Relaxed crystal structures

V2Si4O11 (P-1), relaxed in r2SCAN+U:
{"group": "P-1", "cell": {"a": 6.898, "b": 7.203, "c": 8.527, "alpha": 100.02, "beta": 102.67, "gamma": 102.69}, "sites": [["V", "2i", 0.136, 0.3758, 0.1141], ["V", "2i", 0.3656, 0.6223, 0.8873], ["Si", "2i", 0.01, 0.2116, 0.7246], ["Si", "2i", 0.2789, 0.6205, 0.4801], ["Si", "2i", 0.2723, 0.9832, 0.1073], ["Si", "2i", 0.4494, 0.2242, 0.7124], ["O", "2i", 0.073, 0.4147, 0.8741], ["O", "2i", 0.1398, 0.7713, 0.4405], ["O", "2i", 0.0883, 0.9652, 0.1978], ["O", "2i", 0.1959, 0.7972, 0.9474], ["O", "2i", 0.1736, 0.4215, 0.3369], ["O", "2i", 0.2071, 0.1626, 0.6811], ["O", "2i", 0.3003, 0.5878, 0.662], ["O", "2i", 0.3222, 0.2017, 0.0734], ["O", "2i", 0.4406, 0.581, 0.1299], ["O", "2i", 0.4999, 0.728, 0.453], ["O", "2i", 0.4732, 0.9565, 0.2311]]}

In2V2O7 (Pnma), relaxed in r2SCAN+U:
{"group": "Pnma", "cell": {"a": 7.079, "b": 6.912, "c": 9.789}, "sites": [["In", "4a", 0, 0, 0], ["In", "4c", 0.2447, 0.25, 0.2371], ["V", "4b", 0, 0, 0.5], ["V", "4c", 0.2666, 0.25, 0.7448], ["O", "4c", 0.0472, 0.25, 0.8435], ["O", "4c", 0.4425, 0.25, 0.0639], ["O", "4c", 0.4832, 0.25, 0.37], ["O", "8d", 0.1537, 0.5219, 0.3398], ["O", "8d", 0.2325, 0.0619, 0.5985]]}
